Relaxed crystal structures

CaPdGe3 (I4mm), relaxed in PBEsol:
{"group": "I4mm", "cell": {"a": 4.372, "c": 10.193}, "sites": [["Ca", "2a", 0, 0, 0], ["Pd", "2a", 0, 0, 0.6419], ["Ge", "2a", 0, 0, 0.4045], ["Ge", "4b", 0, 0.5, 0.2573]]}

CaPt2Ge2 (I4/mmm), relaxed in r2SCAN:
{"group": "I4/mmm", "cell": {"a": 4.352, "c": 10.006}, "sites": [["Ca", "2a", 0, 0, 0], ["Pt", "4d", 0, 0.5, 0.25], ["Ge", "4e", 0, 0, 0.3734]]}

CaPd2Ge2 (P4/nmm), relaxed in r2SCAN:
{"group": "P4/nmm", "origin": 2, "cell": {"a": 4.266, "c": 10.318}, "sites": [["Ca", "2c", 0.25, 0.25, 0.2528], ["Pd", "2a", 0.75, 0.25, 0], ["Pd", "2c", 0.25, 0.25, 0.6324], ["Ge", "2b", 0.75, 0.25, 0.5], ["Ge", "2c", 0.25, 0.25, 0.8718]]}

CaPt2Ge2 (P4/nmm), relaxed in PBEsol:
{"group": "P4/nmm", "origin": 2, "cell": {"a": 4.24, "c": 10.276}, "sites": [["Ca", "2c", 0.25, 0.25, 0.2514], ["Pt", "2a", 0.75, 0.25, 0], ["Pt", "2c", 0.25, 0.25, 0.63], ["Ge", "2b", 0.75, 0.25, 0.5], ["Ge", "2c", 0.25, 0.25, 0.8675]]}
